Relaxed surfaces of Bi3Y2Te (P4/nmm)

Miller indices refer to the conventional cell with roughly a = 4.4 Å, c = 18.7 Å. A slab's termination, or an adsorbate's site, needn't be the most stable one. Unless it was free, the lattice is the bulk crystal's, which may come from another functional.

A (001) slab (6 Bi, 2 Te and 4 Y atoms), relaxed in r2SCAN+rVV10:
12
Lattice="4.3749 0 0 0 4.3749 0 0 0 31.6286" pbc="T T F"
Te 3.281 3.281 7.572
Y 1.094 1.094 8.525
Bi 3.281 1.094 11.129
Bi 1.094 3.281 11.129
Y 3.281 3.281 13.682
Bi 1.094 1.094 14.654
Bi 3.281 3.281 16.975
Y 1.094 1.094 17.946
Bi 3.281 1.094 20.5
Bi 1.094 3.281 20.5
Y 3.281 3.281 23.104
Te 1.094 1.094 24.057

A (001) slab (6 Bi, 2 Te and 4 Y atoms), relaxed in r2SCAN+rVV10:
12
Lattice="4.3749 0 0 0 4.3749 0 0 0 31.6156" pbc="T T F"
Bi 3.281 3.281 7.863
Y 1.094 1.094 8.635
Bi 3.281 1.094 11.192
Bi 1.094 3.281 11.192
Y 3.281 3.281 13.814
Te 1.094 1.094 14.627
Te 3.281 3.281 16.989
Y 1.094 1.094 17.801
Bi 3.281 1.094 20.423
Bi 1.094 3.281 20.423
Y 3.281 3.281 22.981
Bi 1.094 1.094 23.753

A (110) slab (24 Bi, 8 Te and 16 Y atoms), relaxed in r2SCAN+rVV10 with the first 24 atoms held:
48
Lattice="6.187 0 0 0 18.6715 0 0 0 26.1272" pbc="T T F"
Te 3.093 1.171 10.743
Y 0 1.997 10.743
Y 3.093 7.232 10.743
Bi 0 8.158 10.743
Bi 3.093 10.514 10.743
Y 0 11.439 10.743
Y 3.093 16.675 10.743
Te 0 17.5 10.743
Bi 1.547 4.636 12.29
Bi 4.64 4.636 12.29
Bi 1.547 14.035 12.29
Bi 4.64 14.035 12.29
Te 0 1.171 13.837
Y 3.093 1.997 13.837
Y 0 7.232 13.837
Bi 3.093 8.158 13.837
Bi 0 10.514 13.837
Y 3.093 11.439 13.837
Y 0 16.675 13.837
Te 3.093 17.5 13.837
Bi 1.547 4.636 15.384
Bi 4.64 4.636 15.384
Bi 1.547 14.035 15.384
Bi 4.64 14.035 15.384
Bi 3.648 8.067 7.369
Bi 5.633 10.604 7.369
Te 0.019 1.246 7.564
Te 3.075 17.425 7.564
Y 3.141 1.863 7.939
Y 0.484 7.572 7.86
Y 2.609 11.1 7.86
Y 6.139 16.809 7.939
Bi 1.807 4.753 8.612
Bi 1.287 13.918 8.612
Bi 4.865 4.668 9.198
Bi 4.415 14.004 9.198
Y 0 1.908 16.704
Y 3.093 16.764 16.704
Bi 6.163 8.575 16.767
Bi 3.118 10.097 16.767
Y 3.178 6.945 16.939
Y 6.102 11.726 16.939
Te 3.074 1.223 16.978
Te 0.019 17.449 16.978
Bi 4.751 4.415 18.423
Bi 4.53 14.257 18.423
Bi 0.561 6.578 18.927
Bi 2.533 12.094 18.927

A (102) slab (18 Bi, 6 Te and 12 Y atoms), relaxed in r2SCAN+rVV10 with the first 12 atoms held:
36
Lattice="4.3749 0 0 0 20.62 0 0 0 26.2034" pbc="T T F"
Bi 3.281 2.282 11.611
Te 3.281 12.598 11.614
Bi 3.281 8.532 12.125
Bi 3.281 18.785 12.098
Y 3.281 5.253 13.004
Y 3.281 15.467 12.959
Y 1.094 0.516 13.2
Y 1.094 10.922 13.245
Bi 1.094 7.604 14.105
Bi 1.094 17.857 14.079
Bi 1.094 3.487 14.592
Te 1.094 13.791 14.589
Te 3.281 14.541 7.66
Bi 3.281 20.261 7.749
Bi 3.281 10.345 7.797
Bi 3.281 4.389 8.07
Y 3.281 7.371 9.143
Y 1.094 12.97 9.222
Y 3.281 17.112 9.22
Y 1.094 2.143 9.385
Bi 1.094 19.629 9.77
Bi 1.094 9.758 9.851
Bi 1.094 5.328 10.293
Te 1.094 15.63 10.761
Te 3.281 10.758 15.442
Bi 3.281 0.441 15.91
Bi 3.281 6.76 16.433
Bi 3.281 16.631 16.353
Y 3.281 3.626 16.818
Y 1.094 9.277 16.984
Y 3.281 13.419 16.981
Y 1.094 19.017 17.06
Bi 1.094 1.38 18.133
Bi 1.094 16.044 18.406
Bi 1.094 6.128 18.454
Te 1.094 11.847 18.543

A (111) slab (48 Bi, 16 Te and 32 Y atoms), relaxed in r2SCAN+rVV10 with the first 36 atoms held:
96
Lattice="12.374 0 0 3.0935 18.926 0 0 0 27.5076" pbc="T T F"
Bi 6.187 9.108 11.652
Bi 12.374 9.108 11.652
Y 3.093 10.021 11.804
Y 9.28 10.021 11.804
Bi 1.547 3.057 12.218
Bi 4.64 3.057 12.218
Bi 7.734 3.057 12.218
Bi 10.827 3.057 12.218
Y 6.187 15.186 12.659
Y 12.374 15.186 12.659
Te 3.093 16.001 12.794
Te 9.28 16.001 12.794
Te 6.187 18.312 13.177
Te 12.374 18.312 13.177
Y 6.187 0.2 13.312
Y 12.374 0.2 13.312
Bi 4.64 12.33 13.754
Bi 7.734 12.33 13.754
Bi 10.827 12.33 13.754
Bi 13.921 12.33 13.754
Y 3.093 5.365 14.168
Y 9.28 5.365 14.168
Bi 6.187 6.278 14.319
Bi 12.374 6.278 14.319
Bi 3.093 8.603 14.704
Bi 9.28 8.603 14.704
Y 6.187 9.516 14.855
Y 12.374 9.516 14.855
Bi 1.547 2.551 15.269
Bi 4.64 2.551 15.269
Bi 7.734 2.551 15.269
Bi 10.827 2.551 15.269
Y 3.093 14.681 15.711
Y 9.28 14.681 15.711
Te 6.187 15.495 15.846
Te 12.374 15.495 15.846
Bi 4.209 12.773 7.622
Bi 10.396 12.773 7.622
Bi 6.768 7.275 7.794
Bi 12.955 7.275 7.794
Bi 6.244 4.336 8.264
Bi 12.431 4.336 8.264
Y 3.716 7.009 8.366
Y 9.903 7.009 8.366
Bi 2.916 10.073 8.375
Bi 9.103 10.073 8.375
Y 6.046 10.459 8.985
Y 12.233 10.459 8.985
Bi 3.334 3.892 9.205
Bi 9.521 3.892 9.205
Te 6.217 16.477 9.659
Te 12.404 16.477 9.659
Y 3.108 15.756 9.862
Y 9.295 15.756 9.862
Te 3.132 18.908 10.047
Te 9.319 18.908 10.047
Y 3.137 0.631 10.491
Y 9.324 0.631 10.491
Bi 4.603 12.927 10.593
Bi 10.79 12.927 10.593
Bi 7.688 12.869 10.741
Bi 13.875 12.869 10.741
Y 6.372 5.871 11.166
Y 12.559 5.871 11.166
Bi 3.312 6.637 11.334
Bi 9.499 6.637 11.334
Te 3.106 17.802 16.069
Te 9.293 17.802 16.069
Y 6.201 18.731 16.377
Y 12.388 18.731 16.377
Bi 4.598 11.948 16.805
Bi 10.785 11.948 16.805
Y 6.207 4.765 17.061
Y 12.394 4.765 17.061
Bi 3.091 6.249 17.126
Bi 9.278 6.249 17.126
Bi 7.589 11.867 17.198
Bi 13.776 11.867 17.198
Bi 6.249 7.944 17.635
Bi 12.436 7.944 17.635
Y 3.193 9.277 17.774
Y 9.38 9.277 17.774
Bi 4.679 2.165 18.438
Bi 10.866 2.165 18.438
Bi 1.505 2.167 18.516
Bi 7.692 2.167 18.516
Y 6.175 14.49 18.551
Y 12.362 14.49 18.551
Te 3.107 15.018 18.986
Te 9.294 15.018 18.986
Y 3.121 18.153 18.959
Y 9.308 18.153 18.959
Te 6.218 17.477 19.348
Te 12.405 17.477 19.348
Bi 6.813 10.144 19.643
Bi 13 10.144 19.643
